Relaxed crystal structures

EuCd2P2 (P-3m1), relaxed in r2SCAN:
{"group": "P-3m1", "cell": {"a": 4.335, "c": 7.112}, "sites": [["Eu", "1a", 0, 0, 0], ["Cd", "2d", "1/3", "2/3", 0.3618], ["P", "2d", "1/3", "2/3", 0.7532]]}

EuAl2Ge2 (P-3m1), relaxed in r2SCAN:
{"group": "P-3m1", "cell": {"a": 4.218, "c": 7.185}, "sites": [["Eu", "1a", 0, 0, 0], ["Al", "2d", "1/3", "2/3", 0.3709], ["Ge", "2d", "1/3", "2/3", 0.7339]]}

Eu2NF2 (P-3m1), relaxed in r2SCAN:
{"group": "P-3m1", "cell": {"a": 3.766, "c": 6.42}, "sites": [["N", "1a", 0, 0, 0], ["F", "2d", "1/3", "2/3", 0.3799], ["Eu", "2d", "1/3", "2/3", 0.7841]]}

EuSn2P2 (P-3m1), relaxed in r2SCAN:
{"group": "P-3m1", "cell": {"a": 4.02, "c": 9.702}, "sites": [["Eu", "1a", 0, 0, 0], ["Sn", "2d", "1/3", "2/3", 0.334], ["P", "2d", "1/3", "2/3", 0.8084]]}

Eu2NH2 (P-3m1), relaxed in r2SCAN:
{"group": "P-3m1", "cell": {"a": 3.735, "c": 6.154}, "sites": [["N", "1a", 0, 0, 0], ["H", "2d", "1/3", "2/3", 0.384], ["Eu", "2d", "1/3", "2/3", 0.7767]]}

EuMg2N2 (P-3m1), relaxed in r2SCAN:
{"group": "P-3m1", "cell": {"a": 3.57, "c": 6.288}, "sites": [["Eu", "1a", 0, 0, 0], ["Mg", "2d", "1/3", "2/3", 0.3657], ["N", "2d", "1/3", "2/3", 0.7221]]}

Na2EuO2 (P-3m1), relaxed in r2SCAN:
{"group": "P-3m1", "cell": {"a": 3.721, "c": 6.205}, "sites": [["Eu", "1a", 0, 0, 0], ["Na", "2d", "1/3", "2/3", 0.3714], ["O", "2d", "1/3", "2/3", 0.7717]]}

Eu2OF2 (P-3m1), relaxed in r2SCAN:
{"group": "P-3m1", "cell": {"a": 3.837, "c": 6.34}, "sites": [["O", "1a", 0, 0, 0], ["F", "2d", "1/3", "2/3", 0.3765], ["Eu", "2d", "1/3", "2/3", 0.781]]}

Eu2O2I (P-3m1), relaxed in r2SCAN:
{"group": "P-3m1", "cell": {"a": 4.012, "c": 7.854}, "sites": [["I", "1a", 0, 0, 0], ["O", "2d", "1/3", "2/3", 0.3803], ["Eu", "2d", "1/3", "2/3", 0.677]]}

Eu2NF2 (P3m1), relaxed in r2SCAN:
{"group": "P3m1", "cell": {"a": 4.11, "c": 5.434}, "sites": [["F", "1a", 0, 0, 0], ["Eu", "1c", "2/3", "1/3", 0.3173], ["N", "1b", "1/3", "2/3", 0.4036], ["F", "1c", "2/3", "1/3", 0.7792], ["Eu", "1b", "1/3", "2/3", 0.8217]]}

Eu2NF2 (P4/nmm), relaxed in r2SCAN:
{"group": "P4/nmm", "origin": 1, "cell": {"a": 3.664, "c": 11.112}, "sites": [["F", "2a", 0, 0, 0], ["Eu", "2c", 0, 0.5, 0.1434], ["F", "2c", 0, 0.5, 0.8176], ["N", "2c", 0, 0.5, 0.3803], ["Eu", "2c", 0, 0.5, 0.605]]}
